Relaxed point defects in WGe (P213)

Each is one defect in a periodic cell, named by the atoms that it adds and removes. Nearby atoms may have rearranged, and its site needn't be the most stable one. Unless it was free, the lattice is the bulk crystal's, which may come from another functional.

As in place of one W atom (AsGe32W31), relaxed in r2SCAN:
64
Lattice="9.942 0 0 0 9.942 0 0 0 9.942" pbc="T T T"
As 0.284 0.275 0.272
Ge 3.007 4.5 0.509
Ge 7.939 4.485 0.463
Ge 7.766 9.357 0.485
Ge 3.003 9.539 0.521
W 5.504 0.591 0.585
W 0.587 5.501 0.596
W 5.548 5.561 0.596
Ge 1.939 1.936 1.937
W 4.452 8.059 1.931
W 9.42 8.08 1.865
Ge 7.026 1.956 2.017
W 4.414 3.061 1.977
W 9.368 3.139 1.969
Ge 2.024 7.023 1.956
Ge 7.017 6.974 2.009
Ge 4.499 0.515 3.006
Ge 9.541 0.529 3.001
W 6.925 4.381 3.014
Ge 4.517 5.482 2.992
Ge 9.503 5.517 2.991
W 6.879 9.362 3.05
W 1.984 4.413 3.054
W 1.97 9.366 3.132
W 3.055 1.979 4.419
W 3.013 6.917 4.382
W 7.992 6.9 4.411
W 8.053 1.933 4.451
Ge 0.512 3.01 4.498
Ge 5.481 2.992 4.511
Ge 0.465 7.939 4.482
Ge 5.435 7.947 4.497
Ge 7.948 4.499 5.437
Ge 7.945 9.444 5.421
W 0.6 0.592 5.5
W 5.568 0.597 5.545
Ge 2.991 4.513 5.48
Ge 2.991 9.497 5.512
W 0.598 5.552 5.565
W 5.569 5.569 5.567
W 4.384 3.012 6.915
W 9.364 3.046 6.877
W 4.417 7.993 6.899
W 9.386 7.987 6.858
Ge 1.959 2.02 7.029
Ge 6.975 2.014 7.015
Ge 2.017 7.015 6.975
Ge 6.994 6.994 6.991
Ge 9.357 0.484 7.758
Ge 4.483 0.465 7.934
Ge 4.5 5.434 7.946
Ge 9.447 5.418 7.941
W 6.901 4.414 7.995
W 6.857 9.384 7.993
W 1.932 4.45 8.054
W 1.861 9.415 8.076
W 8.083 1.864 9.415
W 3.141 1.971 9.371
W 3.053 6.878 9.361
W 7.995 6.86 9.379
Ge 0.488 7.759 9.356
Ge 5.424 7.939 9.446
Ge 0.528 2.999 9.541
Ge 5.518 2.988 9.5

As in place of one Ge atom (AsGe31W32), relaxed in r2SCAN:
64
Lattice="9.942 0 0 0 9.942 0 0 0 9.942" pbc="T T T"
Ge 2.969 4.501 0.468
Ge 7.938 4.495 0.497
Ge 2.981 9.431 0.464
Ge 7.955 9.457 0.491
W 0.619 0.619 0.619
W 5.555 0.573 0.564
W 5.535 5.546 0.552
W 0.564 5.555 0.573
W 4.405 3.045 1.893
W 9.385 3.023 1.898
W 4.405 8.01 1.932
W 9.381 7.994 1.925
As 2.04 2.04 2.04
Ge 6.972 2.015 2.006
Ge 2.006 6.972 2.015
Ge 6.967 6.973 2.004
Ge 4.501 0.468 2.969
Ge 9.431 0.464 2.981
W 1.893 4.405 3.045
Ge 4.487 5.436 2.955
Ge 9.449 5.438 2.964
W 1.898 9.385 3.023
W 6.885 4.403 3.075
W 6.883 9.372 3.053
W 3.045 1.893 4.405
W 8.01 1.932 4.405
W 3.075 6.885 4.403
W 8.041 6.903 4.396
Ge 0.468 2.969 4.501
Ge 5.436 2.955 4.487
Ge 0.497 7.938 4.495
Ge 5.461 7.933 4.502
Ge 2.955 4.487 5.436
Ge 2.964 9.449 5.438
W 5.546 0.552 5.535
Ge 7.933 4.502 5.461
W 0.552 5.535 5.546
W 5.521 5.521 5.521
Ge 7.946 9.465 5.454
W 0.573 0.564 5.555
W 4.403 3.075 6.885
W 9.372 3.053 6.883
W 4.396 8.041 6.903
W 9.368 8.022 6.901
Ge 2.015 2.006 6.972
Ge 6.973 2.004 6.967
Ge 2.004 6.967 6.973
Ge 6.965 6.965 6.965
Ge 4.495 0.497 7.938
Ge 4.502 5.461 7.933
Ge 9.465 5.454 7.946
Ge 9.457 0.491 7.955
W 1.932 4.405 8.01
W 6.903 4.396 8.041
W 1.925 9.381 7.994
W 6.901 9.368 8.022
W 3.023 1.898 9.385
W 7.994 1.925 9.381
Ge 0.464 2.981 9.431
Ge 5.438 2.964 9.449
W 3.053 6.883 9.372
W 8.022 6.901 9.368
Ge 5.454 7.946 9.465
Ge 0.491 7.955 9.457
